Relaxed point defects in GaGePt2Se8 (P2/m)

Each is one defect in a periodic cell, named by the atoms that it adds and removes. Nearby atoms may have rearranged, and its site needn't be the most stable one. Unless it was free, the lattice is the bulk crystal's, which may come from another functional.

One Se vacancy (Ga4Ge4Pt8Se31), relaxed in r2SCAN:
47
Lattice="-0.0016 7.4284 -5.531 -0.0016 -7.4284 -5.531 -12.821 0 -11.0437" pbc="T T T"
Se -11.636 -1.768 -18.038
Se -8.563 0.027 -17.851
Se -11.667 1.857 -17.9
Ga -12.721 -3.514 -16.744
Ge -6.393 0.004 -16.552
Pt -9.595 -1.842 -16.55
Pt -9.6 1.857 -16.49
Se -10.643 -3.718 -15.221
Se -10.64 -0.014 -15.184
Se -10.64 3.728 -15.184
Se -7.519 -1.874 -15.147
Se -7.471 1.857 -15.089
Se -5.408 1.857 -12.584
Se -11.634 -1.946 -12.507
Se -5.317 -1.891 -12.496
Se -2.172 0.008 -12.453
Se -8.628 -0.016 -12.387
Se -8.628 3.73 -12.387
Se -8.562 -3.741 -12.32
Se -11.792 1.857 -12.305
Pt -3.327 1.857 -11.286
Ga -12.72 -0.2 -11.213
Pt -3.226 -1.837 -11.102
Ge -6.472 -0.03 -11.089
Ge -6.472 3.744 -11.089
Ge -6.392 -3.718 -11.021
Pt -9.594 -1.872 -11.019
Pt -9.631 1.857 -11.031
Se -4.236 0.073 -9.863
Se -4.236 3.641 -9.863
Se -4.236 -3.673 -9.705
Se -1.152 -1.727 -9.687
Se -10.642 0.004 -9.69
Se -7.521 1.857 -9.667
Se -7.517 -1.84 -9.616
Se -5.316 -1.823 -6.965
Se -2.17 -3.723 -6.922
Se -5.297 1.857 -6.894
Se -2.184 0.026 -6.838
Se -2.184 3.688 -6.838
Pt -3.224 -1.878 -5.571
Ga -0.018 0.011 -5.481
Pt -3.227 1.857 -5.467
Ga -0.018 3.703 -5.481
Se -1.151 -1.987 -4.156
Se -4.235 -0.041 -4.174
Se -1.158 1.857 -4.058
